Relaxed structures: Ca3AlO

The amount of Fe in Ca3AlO was varied, by putting it in place of one Al atom in cells of 40 and 20 atoms. In each cell the atoms and the lattice relaxed.

Ca3AlO (Pm-3m), relaxed in r2SCAN (our DFT code):
{"group": "Pm-3m", "cell": {"a": 4.823}, "sites": [["Al", "1a", 0, 0, 0], ["Ca", "3c", 0, 0.5, 0.5], ["O", "1b", 0.5, 0.5, 0.5]]}

Ca3AlO (Pm-3m), relaxed in GAM (VASP):
{"group": "Pm-3m", "cell": {"a": 4.794}, "sites": [["Al", "1a", 0, 0, 0], ["Ca", "3c", 0, 0.5, 0.5], ["O", "1b", 0.5, 0.5, 0.5]]}

Ca3AlO (Pm-3m), relaxed in r2SCAN+rVV10 (our DFT code):
{"group": "Pm-3m", "cell": {"a": 4.808}, "sites": [["Al", "1a", 0, 0, 0], ["Ca", "3c", 0, 0.5, 0.5], ["O", "1b", 0.5, 0.5, 0.5]]}

Ca3AlO (Pm-3m), relaxed in HSE06 (our DFT code):
{"group": "Pm-3m", "cell": {"a": 4.838}, "sites": [["Al", "1a", 0, 0, 0], ["Ca", "3c", 0, 0.5, 0.5], ["O", "1b", 0.5, 0.5, 0.5]]}

Fe substituting for Al in Ca3AlO (Pm-3m), 12.5% Fe, spin-polarized, relaxed in r2SCAN (our DFT code) (doubtful):
{"group": "Pm-3m", "cell": {"a": 9.649}, "sites": [["Al", "1b", 0.5, 0.5, 0.5], ["Al", "3c", 0, 0.5, 0.5], ["Al", "3d", 0, 0, 0.5], ["Ca", "12i", 0, 0.2508, 0.2508], ["Ca", "12j", 0.2501, 0.2501, 0.5], ["Fe", "1a", 0, 0, 0], ["O", "8g", 0.2495, 0.2495, 0.2495]]}

Fe substituting for Al in Ca3AlO (Pm-3m), 12.5% Fe, spin-polarized, relaxed in PBEsol (our DFT code):
{"group": "Pm-3m", "cell": {"a": 9.553}, "sites": [["Al", "1b", 0.5, 0.5, 0.5], ["Al", "3c", 0, 0.5, 0.5], ["Al", "3d", 0, 0, 0.5], ["Ca", "12i", 0, 0.2499, 0.2499], ["Ca", "12j", 0.2504, 0.2504, 0.5], ["Fe", "1a", 0, 0, 0], ["O", "8g", 0.2497, 0.2497, 0.2497]]}

Fe substituting for Al in Ca3AlO (Pm-3m), 12.5% Fe, spin-polarized, relaxed in GAM (VASP):
{"group": "Pm-3m", "cell": {"a": 9.61}, "sites": [["Al", "1b", 0.5, 0.5, 0.5], ["Al", "3c", 0, 0.5, 0.5], ["Al", "3d", 0, 0, 0.5], ["Ca", "12i", 0, 0.253, 0.253], ["Ca", "12j", 0.251, 0.251, 0.5], ["Fe", "1a", 0, 0, 0], ["O", "8g", 0.2499, 0.2499, 0.2499]]}

Fe substituting for Al in Ca3AlO (Pm-3m), 12.5% Fe, spin-polarized, relaxed in r2SCAN+rVV10 (our DFT code):
{"group": "Pm-3m", "cell": {"a": 9.618}, "sites": [["Al", "1b", 0.5, 0.5, 0.5], ["Al", "3c", 0, 0.5, 0.5], ["Al", "3d", 0, 0, 0.5], ["Ca", "12i", 0, 0.251, 0.251], ["Ca", "12j", 0.2502, 0.2502, 0.5], ["Fe", "1a", 0, 0, 0], ["O", "8g", 0.2494, 0.2494, 0.2494]]}

Fe substituting for Al in Ca3AlO (Pm-3m), 25% Fe, spin-polarized, relaxed in r2SCAN (our DFT code):
{"group": "Im-3m", "cell": {"a": 9.645}, "sites": [["Al", "6b", 0, 0, 0.5], ["Ca", "24h", 0, 0.2517, 0.2517], ["Fe", "2a", 0, 0, 0], ["O", "8c", 0.25, 0.25, 0.25]]}

Fe substituting for Al in Ca3AlO (Pm-3m), 25% Fe, spin-polarized, relaxed in PBEsol (our DFT code):
{"group": "Im-3m", "cell": {"a": 9.535}, "sites": [["Al", "6b", 0, 0, 0.5], ["Ca", "24h", 0, 0.2497, 0.2497], ["Fe", "2a", 0, 0, 0], ["O", "8c", 0.25, 0.25, 0.25]]}

Fe substituting for Al in Ca3AlO (Pm-3m), 25% Fe, spin-polarized, relaxed in GAM (VASP):
{"group": "Im-3m", "cell": {"a": 9.629}, "sites": [["Al", "6b", 0, 0, 0.5], ["Ca", "24h", 0, 0.2525, 0.2525], ["Fe", "2a", 0, 0, 0], ["O", "8c", 0.25, 0.25, 0.25]]}

Fe substituting for Al in Ca3AlO (Pm-3m), 25% Fe, spin-polarized, relaxed in r2SCAN+rVV10 (our DFT code):
{"group": "Im-3m", "cell": {"a": 9.614}, "sites": [["Al", "6b", 0, 0, 0.5], ["Ca", "24h", 0, 0.2516, 0.2516], ["Fe", "2a", 0, 0, 0], ["O", "8c", 0.25, 0.25, 0.25]]}
